Relaxed structures from a DFT study of EtCOOH adsorbed on hydroxylated α-Al2O3(0001), with 15.3 bridging OH per nm²

They can include metastable forms and reference structures, such as a clean host or a free molecule. Learned potentials proposed many of the starting structures, and made any amorphous part.

A slab (Al49C3H27O86), relaxed in r2SCAN+rVV10 with the first 35 atoms held:
165
Lattice="12.5758 0 0 -6.2879 10.891 0 0 0 28" pbc="T T F"
Al 0.001 0 5
Al 8.085 1.556 5
Al 3.594 3.112 5
Al -0.897 4.668 5
Al 7.187 6.224 5
Al 2.696 7.78 5
Al -1.796 9.335 5
O 11.002 0.59 5.137
O 1.299 1.069 5.137
O 3.871 1.453 5.137
O 6.511 2.146 5.137
O 9.383 2.625 5.137
O -0.621 3.009 5.137
O 2.019 3.702 5.137
O 4.892 4.181 5.137
O 7.464 4.565 5.137
O -2.472 5.258 5.137
O 0.401 5.737 5.137
O 2.972 6.121 5.137
O 5.612 6.814 5.137
O -4.091 7.293 5.137
O -1.519 7.677 5.137
O 1.121 8.369 5.137
O 3.994 8.848 5.137
O 6.565 9.233 5.137
O -3.37 9.925 5.137
O -0.498 10.404 5.137
O 2.074 10.789 5.137
Al 5.391 1.038 6.002
Al 0.899 2.594 6.002
Al 8.984 4.149 6.002
Al 4.492 5.705 6.002
Al 0.001 7.261 6.002
Al -4.49 8.817 6.002
Al 3.594 10.373 6.002
Al 2.696 0.519 6.28
Al 10.78 2.075 6.282
Al 6.289 3.631 6.281
Al 1.797 5.186 6.281
Al -2.694 6.742 6.282
Al 5.392 8.299 6.28
Al 0.897 9.855 6.28
O 4.274 0.066 7.277
O 6.79 0.559 7.277
O 9.596 0.932 7.282
O -0.217 1.621 7.281
O 2.296 2.116 7.278
O 5.106 2.49 7.277
O 7.87 3.177 7.28
O 10.383 3.67 7.28
O 0.615 4.046 7.279
O 3.377 4.733 7.28
O 5.891 5.227 7.278
O 8.701 5.6 7.279
O -1.113 6.289 7.282
O 1.399 6.784 7.279
O 4.209 7.157 7.278
O 6.971 7.844 7.281
O -3.092 8.338 7.278
O -0.282 8.711 7.28
O 2.478 9.401 7.28
O 4.991 9.894 7.279
O -4.775 10.268 7.278
Al 2.697 7.779 8.139
Al 8.084 1.556 8.156
Al 3.594 3.11 8.151
Al -0.897 4.667 8.153
Al 7.19 6.221 8.152
Al -1.796 9.336 8.15
Al -6.286 10.89 8.151
Al 5.387 1.041 8.61
Al 0.896 2.594 8.612
Al 8.982 4.148 8.614
Al 4.493 5.703 8.61
Al -0.003 7.263 8.614
Al -4.493 8.816 8.611
Al 3.59 10.376 8.61
O 8.359 0.112 9.472
O 11.186 0.477 9.469
O 1.112 0.964 9.465
O 3.868 1.678 9.46
O 6.698 2.036 9.46
O 9.197 2.517 9.47
O -0.621 3.234 9.466
O 2.202 3.59 9.469
O 4.706 4.076 9.466
O 7.463 4.787 9.464
O -2.287 5.145 9.471
O 0.216 5.634 9.469
O 2.969 6.342 9.457
O 5.798 6.701 9.467
O 8.3 7.187 9.467
O -1.519 7.899 9.468
O 1.306 8.263 9.477
O 3.809 8.742 9.466
O 6.564 9.456 9.463
O -3.188 9.81 9.465
O -0.692 10.297 9.452
Al 2.697 0.516 10.384
Al 10.782 2.074 10.39
Al 6.291 3.626 10.387
Al 1.797 5.183 10.391
Al -2.693 6.742 10.392
Al 5.4 8.296 10.388
Al 0.874 9.86 10.387
Al 12.556 0.021 10.723
Al 8.061 1.569 10.734
Al 3.571 3.131 10.723
Al -0.92 4.69 10.726
Al 7.167 6.241 10.723
Al 2.689 7.78 10.692
Al -1.817 9.353 10.723
O 6.924 0.442 11.571
H 4.82 0.603 11.634
O 9.609 1.09 11.568
O -0.42 1.541 11.629
O 2.445 1.999 11.609
O 5.112 2.656 11.565
O 7.661 3.094 11.631
O -2.044 3.554 11.612
O 0.623 4.22 11.573
O 3.17 4.655 11.626
O 6.04 5.11 11.609
H 3.926 5.265 11.648
O 8.707 5.766 11.57
O -1.32 6.211 11.632
O 1.56 6.684 11.612
O 4.22 7.322 11.56
O 6.766 7.764 11.628
O -2.942 8.223 11.612
O -0.276 8.906 11.593
O 2.318 9.325 11.627
O 5.139 9.779 11.607
H 3.057 9.967 11.601
O -4.768 10.432 11.566
O -2.222 10.88 11.616
H 0.336 2.152 11.652
H 8.415 3.708 11.654
H -0.573 6.832 11.665
H 7.52 8.378 11.652
H 2.841 1.711 12.435
H -1.653 3.267 12.44
H 6.43 4.823 12.438
H 1.942 6.409 12.449
H -2.543 7.951 12.442
H 5.518 9.495 12.442
H 7.043 0.208 12.5
H 9.764 1.331 12.48
H 5.284 2.893 12.476
H 0.792 4.475 12.479
H 8.874 6.029 12.475
H 4.393 7.53 12.478
H -0.174 9.268 12.483
H -4.591 10.68 12.473
H 2.185 8.975 13.042
O 2.206 8.701 14.053
O 0.45 10.085 14.165
C 1.257 9.334 14.703
C 1.245 9.046 16.181
H 1.089 7.969 16.294
H 2.256 9.229 16.557
H -0.796 9.643 16.567
H 6.67 0.024 16.837
C 0.205 9.845 16.945
H 0.233 9.596 18.006

A slab (Al49C3H27O86), relaxed in r2SCAN+rVV10 with the first 35 atoms held:
165
Lattice="12.5758 0 0 -6.2879 10.891 0 0 0 28" pbc="T T F"
Al 0.001 0 5
Al 8.085 1.556 5
Al 3.594 3.112 5
Al -0.897 4.668 5
Al 7.187 6.224 5
Al 2.696 7.78 5
Al -1.796 9.335 5
O 11.002 0.59 5.137
O 1.299 1.069 5.137
O 3.871 1.453 5.137
O 6.511 2.146 5.137
O 9.383 2.625 5.137
O -0.621 3.009 5.137
O 2.019 3.702 5.137
O 4.892 4.181 5.137
O 7.464 4.565 5.137
O -2.472 5.258 5.137
O 0.401 5.737 5.137
O 2.972 6.121 5.137
O 5.612 6.814 5.137
O -4.091 7.293 5.137
O -1.519 7.677 5.137
O 1.121 8.369 5.137
O 3.994 8.848 5.137
O 6.565 9.233 5.137
O -3.37 9.925 5.137
O -0.498 10.404 5.137
O 2.074 10.789 5.137
Al 5.391 1.038 6.002
Al 0.899 2.594 6.002
Al 8.984 4.149 6.002
Al 4.492 5.705 6.002
Al 0.001 7.261 6.002
Al -4.49 8.817 6.002
Al 3.594 10.373 6.002
Al 2.697 0.519 6.28
Al 10.779 2.076 6.28
Al 6.289 3.631 6.28
Al 1.797 5.187 6.283
Al -2.694 6.742 6.281
Al 5.39 8.297 6.281
Al 0.899 9.854 6.281
O 4.276 0.065 7.281
O 6.789 0.558 7.277
O 9.599 0.932 7.279
O -0.216 1.622 7.28
O 2.297 2.115 7.279
O 5.105 2.489 7.278
O 7.867 3.178 7.277
O 10.383 3.671 7.278
O 0.613 4.043 7.283
O 3.376 4.733 7.281
O 5.889 5.228 7.278
O 8.699 5.601 7.278
O -1.113 6.289 7.282
O 1.399 6.782 7.281
O 4.208 7.157 7.28
O 6.971 7.845 7.28
O -3.091 8.338 7.279
O -0.282 8.711 7.28
O 2.48 9.4 7.281
O 4.992 9.895 7.278
O -4.773 10.268 7.277
Al 0.002 -0.001 8.137
Al 8.084 1.556 8.149
Al 3.595 3.11 8.152
Al -0.899 4.667 8.157
Al 7.187 6.222 8.152
Al 2.697 7.778 8.154
Al -1.793 9.333 8.152
Al 5.388 1.037 8.611
Al 0.895 2.596 8.611
Al 8.979 4.153 8.61
Al 4.489 5.706 8.613
Al -0.001 7.259 8.615
Al -4.49 8.814 8.61
Al 3.59 10.375 8.614
O 8.36 0.119 9.463
O 11.189 0.485 9.472
O 1.115 0.963 9.465
O 3.869 1.676 9.463
O 6.693 2.032 9.463
O 9.19 2.519 9.451
O -0.625 3.223 9.475
O 2.203 3.588 9.47
O 4.705 4.075 9.466
O 7.46 4.79 9.46
O -2.286 5.144 9.466
O 0.214 5.628 9.472
O 2.972 6.346 9.467
O 5.795 6.702 9.47
O 8.299 7.187 9.467
O -1.52 7.898 9.466
O 1.305 8.257 9.472
O 3.808 8.746 9.469
O 6.562 9.453 9.455
O -3.185 9.812 9.467
O -0.683 10.298 9.467
Al 2.705 0.517 10.389
Al 10.755 2.077 10.386
Al 6.29 3.628 10.385
Al 1.799 5.186 10.391
Al -2.692 6.737 10.389
Al 5.39 8.295 10.393
Al 0.9 9.854 10.392
Al 12.571 0.002 10.688
Al 8.063 1.573 10.719
Al 3.574 3.132 10.724
Al -0.921 4.679 10.737
Al 7.164 6.243 10.724
Al 2.673 7.802 10.727
Al -1.816 9.352 10.723
O 6.937 0.445 11.609
O 9.604 1.119 11.574
O -0.372 1.548 11.63
O 2.445 1.999 11.608
H 0.366 2.189 11.602
O 5.113 2.652 11.565
O 7.659 3.099 11.615
O 10.52 3.549 11.587
H 8.413 3.712 11.638
O 0.626 4.202 11.569
O 3.172 4.653 11.63
O 6.037 5.111 11.608
O 8.705 5.767 11.567
O -1.322 6.204 11.633
O 1.549 6.666 11.613
O 4.214 7.333 11.577
O 6.762 7.766 11.627
O -2.943 8.221 11.61
O -0.276 8.878 11.571
O 2.274 9.325 11.634
O 5.148 9.797 11.6
O -4.764 10.432 11.558
O -2.217 10.875 11.628
H 4.825 0.598 11.651
H 3.928 5.264 11.654
H -0.568 6.817 11.657
H 7.516 8.379 11.65
H 3.021 9.948 11.653
H 7.331 0.183 12.445
H 2.824 1.713 12.443
H 6.429 4.824 12.437
H 1.941 6.378 12.441
H -2.552 7.935 12.44
H 9.702 1.45 12.478
H 5.293 2.895 12.473
H -1.896 3.301 12.503
H 0.785 4.44 12.482
H 8.874 6.008 12.477
H 4.384 7.596 12.481
H -0.112 9.146 12.475
H 5.511 9.552 12.454
H -4.596 10.628 12.479
H -0.477 1.114 13.034
O 12.055 0.639 13.964
O 10.212 1.888 14.196
H 3.265 9.547 14.502
C 10.941 0.978 14.576
H 4.942 9.108 14.857
C 4.04 9.559 15.273
C 10.611 0.097 15.749
H 3.704 8.938 16.104
H 9.746 0.521 16.256
H 11.457 0.093 16.442

A slab (Al49C3H27O86), relaxed in r2SCAN+rVV10 with the first 35 atoms held:
165
Lattice="12.5758 0 0 -6.2879 10.891 0 0 0 28" pbc="T T F"
Al 0.001 0 5
Al 8.085 1.556 5
Al 3.594 3.112 5
Al -0.897 4.668 5
Al 7.187 6.224 5
Al 2.696 7.78 5
Al -1.796 9.335 5
O 11.002 0.59 5.137
O 1.299 1.069 5.137
O 3.871 1.453 5.137
O 6.511 2.146 5.137
O 9.383 2.625 5.137
O -0.621 3.009 5.137
O 2.019 3.702 5.137
O 4.892 4.181 5.137
O 7.464 4.565 5.137
O -2.472 5.258 5.137
O 0.401 5.737 5.137
O 2.972 6.121 5.137
O 5.612 6.814 5.137
O -4.091 7.293 5.137
O -1.519 7.677 5.137
O 1.121 8.369 5.137
O 3.994 8.848 5.137
O 6.565 9.233 5.137
O -3.37 9.925 5.137
O -0.498 10.404 5.137
O 2.074 10.789 5.137
Al 5.391 1.038 6.002
Al 0.899 2.594 6.002
Al 8.984 4.149 6.002
Al 4.492 5.705 6.002
Al 0.001 7.261 6.002
Al -4.49 8.817 6.002
Al 3.594 10.373 6.002
Al 2.694 0.52 6.28
Al 10.78 2.075 6.28
Al 6.289 3.631 6.282
Al 1.798 5.186 6.281
Al -2.694 6.741 6.28
Al 5.391 8.298 6.282
Al 0.9 9.854 6.28
O 4.275 0.066 7.28
O 6.788 0.559 7.279
O 9.596 0.933 7.278
O -0.217 1.622 7.277
O 2.299 2.115 7.278
O 5.105 2.488 7.283
O 7.867 3.177 7.282
O 10.381 3.671 7.278
O 0.615 4.045 7.279
O 3.378 4.733 7.282
O 5.891 5.226 7.28
O 8.699 5.601 7.28
O -1.114 6.289 7.28
O 1.4 6.782 7.279
O 4.209 7.155 7.28
O 6.971 7.844 7.281
O -3.092 8.339 7.278
O -0.282 8.713 7.277
O 2.479 9.4 7.28
O 4.992 9.894 7.277
O -4.774 10.267 7.279
Al 0 0 8.149
Al -1.794 9.334 8.137
Al 8.086 1.554 8.152
Al 3.592 3.111 8.157
Al -0.898 4.666 8.152
Al 7.188 6.223 8.154
Al 2.699 7.777 8.152
Al 5.387 1.04 8.611
Al 0.894 2.596 8.61
Al 8.98 4.15 8.613
Al 4.49 5.703 8.615
Al 0.002 7.258 8.61
Al -4.494 8.819 8.613
Al 3.591 10.372 8.611
O 8.36 0.12 9.463
O 11.184 0.476 9.463
O 1.106 0.963 9.452
O 3.867 1.667 9.475
O 6.694 2.033 9.47
O 9.196 2.519 9.466
O -0.624 3.234 9.46
O 2.205 3.588 9.467
O 4.705 4.072 9.472
O 7.463 4.79 9.467
O -2.29 5.146 9.469
O 0.214 5.631 9.467
O 2.972 6.342 9.466
O 5.797 6.701 9.472
O 8.3 7.19 9.468
O -1.522 7.897 9.454
O 1.307 8.256 9.467
O 3.808 8.742 9.467
O 6.563 9.454 9.462
O -3.182 9.82 9.471
O -0.681 10.298 9.465
Al 2.671 0.52 10.386
Al 10.781 2.072 10.385
Al 6.29 3.629 10.391
Al 1.799 5.182 10.389
Al -2.695 6.739 10.393
Al 5.391 8.298 10.391
Al 0.909 9.852 10.389
Al 12.554 0.018 10.719
Al 8.065 1.577 10.725
Al 3.57 3.123 10.736
Al -0.921 4.687 10.724
Al 7.164 6.246 10.727
Al 2.675 7.796 10.723
Al -1.801 9.337 10.688
O 6.936 0.443 11.608
H 4.857 0.632 11.604
O 9.605 1.097 11.565
O -0.426 1.542 11.616
O 2.435 1.992 11.589
H 0.328 2.156 11.64
O 5.117 2.646 11.57
O 7.663 3.097 11.63
O -2.047 3.555 11.608
O 0.62 4.212 11.567
O 3.169 4.648 11.633
O 6.04 5.11 11.613
O 8.706 5.777 11.576
O -1.323 6.21 11.627
O 1.549 6.666 11.611
H -0.569 6.823 11.65
O 4.216 7.322 11.571
O 6.766 7.769 11.633
O -2.937 8.24 11.598
H 7.513 8.394 11.648
O -0.272 8.876 11.557
O 2.275 9.319 11.628
O 5.141 9.78 11.609
O -4.768 10.452 11.57
O -2.17 10.882 11.632
H 8.419 3.708 11.654
H 3.923 5.261 11.657
H 3.029 9.933 11.651
H 7.316 0.157 12.443
H -1.656 3.268 12.437
H 6.433 4.822 12.441
H 1.94 6.38 12.44
H 5.534 9.518 12.445
H 9.784 1.338 12.473
H 2.605 1.744 12.502
H 5.277 2.886 12.482
H 0.788 4.455 12.477
H 8.876 6.039 12.481
H 4.379 7.59 12.475
H -2.573 7.994 12.452
H -0.105 9.069 12.479
H -4.666 10.767 12.479
H -2.264 10.433 13.042
O -2.3 9.938 13.959
O 2.111 0.24 14.21
H 7.824 7.872 14.379
C -3.431 10.226 14.567
H -3.069 7.462 14.752
C -3.992 7.874 15.165
C -3.754 9.291 15.7
H 8.249 7.215 15.966
H -4.638 9.672 16.209
H -2.919 9.284 16.405

A slab (Al49C3H27O86), relaxed in r2SCAN+rVV10 with the first 35 atoms held:
165
Lattice="12.5758 0 0 -6.2879 10.891 0 0 0 28" pbc="T T F"
Al 0.001 0 5
Al 8.085 1.556 5
Al 3.594 3.112 5
Al -0.897 4.668 5
Al 7.187 6.224 5
Al 2.696 7.78 5
Al -1.796 9.335 5
O 11.002 0.59 5.137
O 1.299 1.069 5.137
O 3.871 1.453 5.137
O 6.511 2.146 5.137
O 9.383 2.625 5.137
O -0.621 3.009 5.137
O 2.019 3.702 5.137
O 4.892 4.181 5.137
O 7.464 4.565 5.137
O -2.472 5.258 5.137
O 0.401 5.737 5.137
O 2.972 6.121 5.137
O 5.612 6.814 5.137
O -4.091 7.293 5.137
O -1.519 7.677 5.137
O 1.121 8.369 5.137
O 3.994 8.848 5.137
O 6.565 9.233 5.137
O -3.37 9.925 5.137
O -0.498 10.404 5.137
O 2.074 10.789 5.137
Al 5.391 1.038 6.002
Al 0.899 2.594 6.002
Al 8.984 4.149 6.002
Al 4.492 5.705 6.002
Al 0.001 7.261 6.002
Al -4.49 8.817 6.002
Al 3.594 10.373 6.002
Al 2.694 0.52 6.28
Al 10.78 2.075 6.28
Al 6.289 3.631 6.282
Al 1.798 5.186 6.281
Al -2.694 6.741 6.28
Al 5.391 8.298 6.282
Al 0.9 9.854 6.28
O 4.275 0.066 7.28
O 6.788 0.559 7.279
O 9.597 0.933 7.278
O -0.217 1.622 7.277
O 2.299 2.115 7.278
O 5.105 2.487 7.283
O 7.868 3.177 7.282
O 10.381 3.671 7.278
O 0.615 4.045 7.278
O 3.378 4.733 7.282
O 5.891 5.226 7.28
O 8.699 5.601 7.28
O -1.114 6.289 7.28
O 1.4 6.782 7.279
O 4.209 7.155 7.28
O 6.971 7.844 7.281
O -3.092 8.339 7.278
O -0.282 8.712 7.277
O 2.479 9.4 7.28
O 4.992 9.894 7.277
O -4.774 10.267 7.279
Al 0 0 8.149
Al -1.794 9.334 8.137
Al 8.086 1.554 8.152
Al 3.592 3.111 8.157
Al -0.898 4.666 8.152
Al 7.188 6.223 8.154
Al 2.699 7.777 8.152
Al 5.387 1.04 8.611
Al 0.895 2.596 8.61
Al 8.98 4.15 8.613
Al 4.49 5.703 8.615
Al 0.002 7.258 8.61
Al -4.494 8.819 8.613
Al 3.591 10.372 8.611
O 8.36 0.12 9.463
O 11.184 0.476 9.463
O 1.106 0.963 9.452
O 3.867 1.667 9.475
O 6.694 2.033 9.47
O 9.196 2.519 9.466
O -0.624 3.234 9.46
O 2.205 3.588 9.466
O 4.705 4.072 9.471
O 7.463 4.79 9.467
O -2.29 5.146 9.469
O 0.215 5.631 9.466
O 2.972 6.342 9.466
O 5.797 6.701 9.472
O 8.3 7.19 9.469
O -1.522 7.897 9.454
O 1.307 8.256 9.467
O 3.808 8.742 9.467
O 6.563 9.454 9.463
O -3.183 9.82 9.472
O -0.681 10.298 9.465
Al 2.671 0.52 10.386
Al 10.782 2.072 10.385
Al 6.29 3.629 10.391
Al 1.799 5.182 10.389
Al -2.694 6.739 10.393
Al 5.391 8.297 10.392
Al 0.909 9.852 10.389
Al 12.555 0.018 10.72
Al 8.065 1.577 10.724
Al 3.57 3.123 10.737
Al -0.921 4.687 10.724
Al 7.165 6.246 10.727
Al 2.675 7.796 10.723
Al -1.801 9.337 10.688
O 6.936 0.443 11.608
H 4.858 0.633 11.602
O 9.605 1.097 11.565
O -0.426 1.543 11.616
O 2.435 1.992 11.588
H 0.328 2.156 11.639
O 5.117 2.646 11.569
O 7.663 3.097 11.63
O -2.047 3.555 11.608
O 0.62 4.212 11.567
O 3.169 4.648 11.633
O 6.04 5.11 11.613
O 8.706 5.776 11.576
O -1.323 6.21 11.627
O 1.549 6.666 11.61
H -0.568 6.823 11.65
O 4.216 7.322 11.571
O 6.766 7.769 11.633
O -2.936 8.24 11.6
O -0.272 8.876 11.557
O 2.275 9.319 11.628
O 5.141 9.779 11.609
O -4.767 10.453 11.572
O -2.169 10.883 11.63
H 8.419 3.708 11.654
H 3.924 5.262 11.657
H 7.513 8.393 11.651
H 3.029 9.933 11.651
H 7.315 0.157 12.443
H -1.655 3.268 12.437
H 6.432 4.823 12.441
H 1.939 6.38 12.44
H 5.535 9.517 12.445
H 9.784 1.339 12.473
H 2.601 1.745 12.503
H 5.277 2.885 12.482
H 0.788 4.455 12.477
H 8.877 6.037 12.481
H 4.379 7.589 12.475
H -2.57 7.993 12.453
H -0.106 9.071 12.479
H -4.665 10.771 12.48
H -2.261 10.441 13.039
O -2.294 9.957 13.962
O 2.126 0.272 14.21
H 7.84 7.901 14.472
C -3.415 10.263 14.578
H -3.047 7.507 14.831
C -3.965 7.927 15.246
C -3.727 9.358 15.739
H 8.29 7.288 16.069
H -4.607 9.751 16.245
H -2.885 9.373 16.436

A slab (Al49C3H27O86), relaxed in r2SCAN+rVV10 with the first 35 atoms held:
165
Lattice="12.5758 0 0 -6.2879 10.891 0 0 0 28" pbc="T T F"
Al 0.001 0 5
Al 8.085 1.556 5
Al 3.594 3.112 5
Al -0.897 4.668 5
Al 7.187 6.224 5
Al 2.696 7.78 5
Al -1.796 9.335 5
O 11.002 0.59 5.137
O 1.299 1.069 5.137
O 3.871 1.453 5.137
O 6.511 2.146 5.137
O 9.383 2.625 5.137
O -0.621 3.009 5.137
O 2.019 3.702 5.137
O 4.892 4.181 5.137
O 7.464 4.565 5.137
O -2.472 5.258 5.137
O 0.401 5.737 5.137
O 2.972 6.121 5.137
O 5.612 6.814 5.137
O -4.091 7.293 5.137
O -1.519 7.677 5.137
O 1.121 8.369 5.137
O 3.994 8.848 5.137
O 6.565 9.233 5.137
O -3.37 9.925 5.137
O -0.498 10.404 5.137
O 2.074 10.789 5.137
Al 5.391 1.038 6.002
Al 0.899 2.594 6.002
Al 8.984 4.149 6.002
Al 4.492 5.705 6.002
Al 0.001 7.261 6.002
Al -4.49 8.817 6.002
Al 3.594 10.373 6.002
Al 2.695 0.519 6.281
Al 10.78 2.075 6.281
Al 6.289 3.631 6.281
Al 1.798 5.187 6.281
Al -2.694 6.742 6.281
Al 5.39 8.298 6.281
Al 0.899 9.854 6.28
O 4.275 0.066 7.281
O 6.789 0.559 7.278
O 9.598 0.933 7.278
O -0.215 1.621 7.28
O 2.298 2.115 7.279
O 5.106 2.489 7.28
O 7.868 3.177 7.281
O 10.381 3.672 7.277
O 0.616 4.045 7.279
O 3.377 4.732 7.281
O 5.89 5.227 7.279
O 8.699 5.601 7.279
O -1.115 6.289 7.281
O 1.398 6.782 7.276
O 4.208 7.156 7.279
O 6.97 7.845 7.282
O -3.092 8.338 7.279
O -0.285 8.712 7.278
O 2.479 9.4 7.279
O 4.992 9.894 7.278
O -4.775 10.268 7.28
Al 2.695 7.777 8.149
Al -1.795 9.334 8.15
Al 8.087 1.555 8.15
Al 3.594 3.111 8.152
Al -0.896 4.666 8.15
Al 7.187 6.222 8.152
Al -6.287 10.89 8.152
Al 5.389 1.039 8.61
Al 0.896 2.596 8.612
Al 8.981 4.151 8.611
Al 4.487 5.707 8.614
Al -0.002 7.261 8.61
Al -4.496 8.817 8.613
Al 3.592 10.371 8.612
O 8.36 0.122 9.461
O 11.186 0.477 9.467
O 1.113 0.967 9.468
O 3.871 1.676 9.465
O 6.695 2.034 9.468
O 9.197 2.521 9.466
O -0.628 3.231 9.456
O 2.205 3.587 9.473
O 4.707 4.077 9.468
O 7.464 4.789 9.464
O -2.289 5.147 9.471
O 0.213 5.633 9.468
O 2.965 6.341 9.46
O 5.796 6.7 9.471
O 8.299 7.188 9.467
O -1.52 7.899 9.466
O 1.303 8.261 9.46
O 3.807 8.741 9.465
O 6.563 9.456 9.466
O -3.187 9.813 9.469
O -0.685 10.3 9.466
Al 2.695 0.518 10.38
Al 10.78 2.072 10.385
Al 6.292 3.631 10.384
Al 1.795 5.186 10.402
Al -2.693 6.74 10.389
Al 5.387 8.295 10.399
Al 0.901 9.853 10.382
Al 12.553 0.018 10.724
Al 8.063 1.576 10.721
Al 3.575 3.133 10.723
Al -0.919 4.684 10.719
Al 7.165 6.247 10.722
Al 2.67 7.8 10.715
Al -1.818 9.355 10.721
O 6.939 0.443 11.611
H 4.836 0.593 11.64
O 9.604 1.1 11.566
O -0.424 1.541 11.627
O 2.469 1.993 11.636
H 0.322 2.164 11.649
O 5.118 2.656 11.568
O 7.665 3.098 11.629
O -2.045 3.556 11.611
H 8.424 3.707 11.649
O 0.62 4.196 11.551
O 3.172 4.652 11.632
O 6.051 5.108 11.62
H 3.911 5.284 11.647
O 8.708 5.77 11.571
O -1.309 6.209 11.638
O 1.545 6.674 11.604
H -0.556 6.826 11.624
O 4.208 7.318 11.562
O 6.764 7.765 11.63
O -2.94 8.222 11.611
O -0.277 8.881 11.571
O 2.269 9.322 11.62
O 5.136 9.78 11.607
H 3.027 9.93 11.646
O -4.766 10.438 11.569
O -2.213 10.878 11.629
H 7.512 8.385 11.654
H 7.349 0.152 12.43
H 2.938 1.637 12.396
H -1.649 3.271 12.438
H 6.487 4.808 12.422
H -2.54 7.938 12.436
H 5.496 9.491 12.448
H 9.775 1.353 12.472
H 5.296 2.919 12.471
H 0.748 4.413 12.476
H 8.863 6.042 12.475
H 1.967 6.495 12.451
H 4.339 7.495 12.493
H -0.108 9.167 12.468
H -4.615 10.713 12.473
H 4.755 4.61 13.902
H 2.594 3.306 13.957
H 0.46 5.952 14.104
O 0.852 5.095 14.34
O 2.703 6.361 14.359
C 2.192 5.274 14.482
C 2.893 3.983 14.762
C 4.4 4.148 14.824
H 4.886 3.179 14.954
H 2.479 3.566 15.685
H 4.696 4.792 15.652
